Relaxed crystal structures

RaZnO2 (P3121), relaxed in r2SCAN:
{"group": "P3_121", "cell": {"a": 5.984, "c": 6.864}, "sites": [["Ra", "3a", 0.3461, 0, "1/3"], ["Zn", "3b", 0.4202, 0, "5/6"], ["O", "6c", 0.1409, 0.7108, 0.9649]]}
